Relaxed structures: P63mc AlN(11-20) on P42/nmc ZrO2(100)

2 cells of AlN(11-20) on 3 of ZrO2(100), with [0001] along [001]; the film is strained by +4.6% and +0.4% in the plane and −0.9% along its normal. The learned potential PET-MAD placed the film on the substrate, for up to three pairs of terminations. DFT then relaxed up to 6 Å on each side of the interface, with the rest of the substrate held and the rest of the film rigid, and the same atoms of each slab alone.

The strained slab of P63mc AlN(11-20) alone (48 Al and 48 N atoms), relaxed in r2SCAN+rVV10:
96
Lattice="0 5.2012 0 -10.7875 0 0 0 0 30.24" pbc="T T F"
N -7.93 1.72 6.719
N -2.537 1.72 6.719
N -6.197 4.32 6.719
N -0.803 4.32 6.719
Al -6.341 0.898 6.88
Al -0.947 0.898 6.88
Al -7.787 3.499 6.88
Al -2.393 3.499 6.88
Al -8.876 1.019 8.156
Al -3.482 1.019 8.156
N -10.652 1.669 8.193
N -5.258 1.669 8.193
Al -10.645 3.619 8.156
Al -5.252 3.619 8.156
N -8.87 4.27 8.193
N -3.476 4.27 8.193
N -7.965 1.653 9.744
N -2.571 1.653 9.744
N -6.163 4.253 9.744
N -0.769 4.253 9.744
Al -6.17 1.006 9.758
Al -0.776 1.005 9.758
Al -7.957 3.606 9.757
Al -2.564 3.606 9.757
Al -8.864 1.005 11.277
Al -3.47 1.005 11.277
N -10.652 1.657 11.282
N -5.258 1.657 11.282
Al -10.657 3.606 11.276
Al -5.263 3.606 11.276
N -8.869 4.258 11.281
N -3.475 4.258 11.281
Al -6.166 1.004 12.816
Al -0.773 1.004 12.816
N -7.957 1.655 12.816
N -2.563 1.655 12.816
Al -7.96 3.604 12.815
Al -2.567 3.604 12.815
N -6.17 4.256 12.815
N -0.777 4.256 12.815
Al -8.863 1.004 14.353
Al -3.47 1.004 14.353
N -10.654 1.655 14.353
N -5.26 1.655 14.353
Al -10.657 3.604 14.352
Al -5.263 3.604 14.352
N -8.867 4.256 14.351
N -3.474 4.256 14.351
Al -6.166 1.004 15.889
Al -0.773 1.004 15.889
N -7.957 1.655 15.889
N -2.563 1.655 15.889
Al -7.96 3.604 15.888
Al -2.567 3.604 15.888
N -6.17 4.256 15.888
N -0.777 4.256 15.888
Al -8.863 1.004 17.425
Al -3.47 1.004 17.425
N -10.654 1.655 17.426
N -5.26 1.655 17.426
Al -10.657 3.604 17.424
Al -5.263 3.604 17.424
N -8.867 4.256 17.424
N -3.474 4.256 17.424
Al -6.168 1.003 18.957
Al -0.775 1.003 18.957
N -7.955 1.657 18.959
N -2.562 1.657 18.959
Al -7.959 3.603 18.956
Al -2.565 3.603 18.956
N -6.172 4.258 18.958
N -0.778 4.258 18.958
Al -8.869 1.005 20.474
Al -3.475 1.005 20.474
N -10.663 1.654 20.492
N -5.269 1.654 20.492
Al -10.654 3.606 20.474
Al -5.26 3.606 20.474
N -8.859 4.255 20.491
N -3.465 4.255 20.491
N -7.954 1.669 22.045
N -2.56 1.669 22.045
N -6.175 4.27 22.044
N -0.781 4.27 22.044
Al -6.181 1.018 22.077
Al -0.787 1.018 22.077
Al -7.948 3.619 22.077
Al -2.554 3.619 22.077
Al -9.043 0.897 23.348
Al -3.649 0.897 23.348
Al -10.481 3.498 23.348
Al -5.087 3.498 23.348
N -10.628 1.722 23.507
N -5.234 1.722 23.507
N -8.896 4.323 23.507
N -3.502 4.323 23.507
